Relaxed structures: P21/c NdCuS2(001) on P21/c LaVO4(001)

1 cell of NdCuS2(001) on 1 of LaVO4(001), with [100] along [100]; the film is strained by +3.2% and +1.2% in the plane and −1.8% along its normal. The learned potential PET-MAD placed the film on the substrate, for up to three pairs of terminations. DFT then relaxed up to 6 Å on each side of the interface, with the rest of the substrate held and the rest of the film rigid, and the same atoms of each slab alone.

The interface (14 Cu, 12 La, 14 Nd, 48 O, 28 S and 12 V atoms), relaxed in r2SCAN+rVV10:
128
Lattice="6.707 0 0 0 7.2579 0 0 0 57.6" pbc="T T F"
O 3.799 4.621 6.911
O 3.355 1.456 7.503
O 1.444 6.176 7.581
V 2.485 4.872 7.947
O 1.301 3.582 8.134
La 5.758 4.83 8.322
O 5.638 7.222 8.361
La 1.194 1.166 8.671
V 4.459 1.186 8.705
O 5.48 2.527 9.102
O 3.42 5.187 9.365
O 3.435 0.877 10.046
O 1.069 6.583 10.326
O 0.88 2.116 10.906
O 5.733 4.795 10.853
V 6.675 6.089 11.501
La 3.283 6.136 11.595
O 3.135 3.654 11.836
O 5.528 0.034 11.916
La 5.341 2.502 11.994
V 1.964 2.448 12.179
O 2.899 1.128 12.745
O 1.052 5.652 12.721
O 0.87 2.857 13.405
O 5.294 4.401 13.625
O 5.112 1.606 14.309
O 3.265 6.13 14.285
V 4.216 4.827 14.867
La 0.826 4.766 15.028
O 3.056 3.611 15.248
O 0.661 7.24 15.17
La 2.89 1.137 15.391
V 6.207 1.198 15.552
O 0.452 2.501 16.134
O 5.312 5.235 16.11
O 5.13 0.772 16.794
O 2.847 6.486 17.014
O 2.665 2.023 17.698
O 0.817 4.757 17.674
V 1.769 6.06 18.256
La 5.086 6.121 18.417
O 0.608 0.018 18.638
O 4.921 3.647 18.56
La 0.443 2.492 18.781
V 3.76 2.431 18.941
O 4.712 1.128 19.523
O 2.865 5.652 19.499
O 2.682 2.857 20.184
O 0.4 4.401 20.403
O 0.217 1.606 21.087
O 5.077 6.13 21.064
V 6.018 4.818 21.624
La 2.649 4.798 21.805
O 2.496 0.016 21.894
O 4.86 3.615 22.021
La 4.738 1.145 22.203
V 1.35 1.217 22.303
O 2.32 2.513 22.925
O 0.387 5.207 22.88
O 0.339 0.733 23.552
O 4.616 6.591 23.856
O 2.583 4.916 24.378
O 4.626 2 24.56
La 0.153 6.025 25.139
V 3.579 6.147 25.14
La 2.333 2.654 25.408
O 6.699 3.526 25.435
O 2.554 0.203 25.694
V 5.599 2.306 25.92
O 4.739 5.573 26.196
O 6.648 0.993 26.382
O 4.307 2.757 26.995
S 1.942 4.944 27.329
Nd 1.343 0.258 28.495
Cu 0.367 4.749 28.938
S 5.5 6.457 28.962
Nd 4.08 4.017 29.057
S 6.601 2.613 29.224
Cu 5.261 1.117 30.291
S 3.038 1.665 30.315
S 1.978 5.607 30.579
Cu 6.38 6.097 31.094
Nd 1.025 3.191 31.864
S 5.089 4.411 32.084
S 6.175 0.813 32.486
Nd 3.571 6.845 32.593
Cu 4.902 2.445 33.495
S 2.633 1.961 33.867
S 1.481 5.223 33.913
Cu 5.922 4.731 34.282
Nd 0.561 0.347 35.192
S 4.645 6.374 35.37
S 5.697 2.743 35.727
Nd 3.076 3.981 35.91
Cu 4.417 1.107 36.813
S 2.154 1.596 37.187
S 0.999 5.59 37.233
Cu 5.437 6.082 37.61
Nd 0.076 3.207 38.509
S 4.159 4.439 38.697
S 5.212 0.812 39.043
Nd 2.586 6.835 39.23
Cu 3.932 2.445 40.135
S 1.663 1.961 40.507
S 0.511 5.223 40.553
Cu 4.952 4.731 40.923
Nd 6.298 0.347 41.833
S 3.674 6.374 42.011
S 4.727 2.743 42.367
Nd 2.106 3.981 42.55
Cu 3.446 1.107 43.453
S 1.183 1.596 43.827
S 0.029 5.59 43.874
Cu 4.467 6.082 44.251
Nd 5.807 3.229 45.174
S 3.207 4.45 45.351
S 4.252 0.82 45.691
Nd 1.634 6.797 45.934
Cu 2.994 2.443 46.811
S 0.716 1.962 47.173
S 6.222 5.3 47.422
Cu 3.994 4.72 47.563
Nd 5.269 0.514 48.622
S 2.79 6.245 48.804
S 3.689 2.808 49.019
Cu 1.999 1.053 49.059
Nd 1.106 3.852 49.261
S 0.33 1.51 50.566

The strained slab of P21/c NdCuS2(001) alone (14 Cu, 14 Nd and 28 S atoms), relaxed in r2SCAN+rVV10:
56
Lattice="6.707 0 0 0 7.2579 0 0 0 38.4" pbc="T T F"
S 2.5 5.203 7.646
Nd 1.643 0.205 8.932
Cu 0.671 4.677 8.863
S 5.794 6.458 9.112
S 6.671 2.643 9.357
Nd 4.217 4.209 9.61
Cu 5.435 1.113 10.54
S 3.215 1.725 10.704
S 2.088 5.665 11.01
Cu 6.486 6.111 11.297
Nd 1.119 3.217 12.139
S 5.228 4.498 12.4
S 6.276 0.874 12.774
Nd 3.688 6.924 12.948
Cu 5.003 2.501 13.825
S 2.734 2.018 14.197
S 1.582 5.28 14.243
Cu 6.023 4.788 14.612
Nd 0.662 0.403 15.523
S 4.746 6.431 15.701
S 5.798 2.8 16.057
Nd 3.177 4.037 16.24
Cu 4.518 1.163 17.143
S 2.255 1.653 17.517
S 1.1 5.646 17.564
Cu 5.538 6.138 17.941
Nd 0.177 3.264 18.839
S 4.26 4.495 19.027
S 5.313 0.868 19.373
Nd 2.687 6.891 19.56
Cu 4.033 2.501 20.466
S 1.764 2.018 20.838
S 0.612 5.28 20.884
Cu 5.053 4.788 21.253
Nd 6.399 0.403 22.163
S 3.775 6.431 22.341
S 4.827 2.8 22.698
Nd 2.207 4.037 22.88
Cu 3.547 1.163 23.783
S 1.284 1.653 24.157
S 0.13 5.646 24.204
Cu 4.568 6.138 24.581
Nd 5.908 3.286 25.504
S 3.308 4.506 25.682
S 4.353 0.876 26.021
Nd 1.735 6.854 26.265
Cu 3.095 2.499 27.142
S 0.817 2.019 27.503
S 6.323 5.356 27.752
Cu 4.095 4.777 27.893
Nd 5.37 0.57 28.952
S 2.891 6.301 29.135
S 3.79 2.865 29.349
Cu 2.1 1.109 29.389
Nd 1.207 3.908 29.591
S 0.431 1.566 30.896
